Relaxed point defects in Na2KCuGe3Si (Pmn21)

Each is one defect in a periodic cell, named by the atoms that it adds and removes. Nearby atoms may have rearranged, and its site needn't be the most stable one. Unless it was free, the lattice is the bulk crystal's, which may come from another functional.

One Cu vacancy (Cu7Ge24K8Na16Si8, net moment 1 μB), relaxed in r2SCAN:
63
Lattice="-10.2591 0 6.5489 10.2591 0 6.5489 0 11.5422 -19.6468" pbc="T T T"
Ge -5.142 11.166 -15.083
Ge 5.142 11.166 -15.083
Cu 0 9.846 -13.185
Na -2.76 10.708 -13.097
Na 2.76 10.708 -13.097
Na -7.511 10.82 -13.087
Na 7.511 10.82 -13.087
Si -5.138 11.181 -11.13
Si 5.138 11.181 -11.13
K 0 9.137 -9.874
Ge -6.465 9.49 -9.911
Ge -3.797 9.487 -9.938
Ge 3.797 9.487 -9.938
Ge 6.465 9.49 -9.911
Si 0 6.262 -7.879
Ge -8.909 7.801 -6.658
Ge 8.909 7.801 -6.658
Ge -1.348 7.912 -6.659
Ge 1.348 7.912 -6.659
Na -2.503 4.881 -6.578
Na 2.503 4.881 -6.578
K -5.045 8.181 -6.629
K 5.045 8.181 -6.629
Cu 0 9.96 -6.621
Ge 0 6.241 -5.304
Si -5.082 5.404 -4.593
Si 5.082 5.404 -4.593
K 0 3.398 -3.459
Cu -5.125 7.429 -3.383
Cu 5.125 7.429 -3.383
K 0 9.142 -3.358
Ge -3.794 3.719 -3.329
Ge 3.794 3.719 -3.329
Na -7.861 6.564 -3.289
Na -2.391 6.557 -3.299
Na 2.391 6.557 -3.299
Na 7.861 6.564 -3.289
Ge -5.177 5.394 -1.984
Ge 5.177 5.394 -1.984
Si 0 6.14 -1.332
Ge -1.346 2.088 -0.1
Ge 1.346 2.088 -0.1
K -5.196 2.436 -0.075
K 5.196 2.436 -0.075
Cu 0 4.128 -0.11
Na -2.774 4.979 -0.013
Na 2.774 4.979 -0.013
Ge 0 0.454 1.315
Ge 0 6.15 1.286
Ge -3.797 3.72 3.126
Ge 3.797 3.72 3.126
Cu -5.13 1.664 3.171
Cu 5.13 1.664 3.171
Na -2.394 0.783 3.3
Na 2.394 0.783 3.3
K 0 3.412 3.341
Si 0 0.319 5.242
Ge -1.324 1.989 6.464
Ge 1.324 1.989 6.464
Ge 0 0.329 7.859
Na -2.393 0.78 9.812
Na 2.393 0.78 9.812
Si 0 0.418 11.784
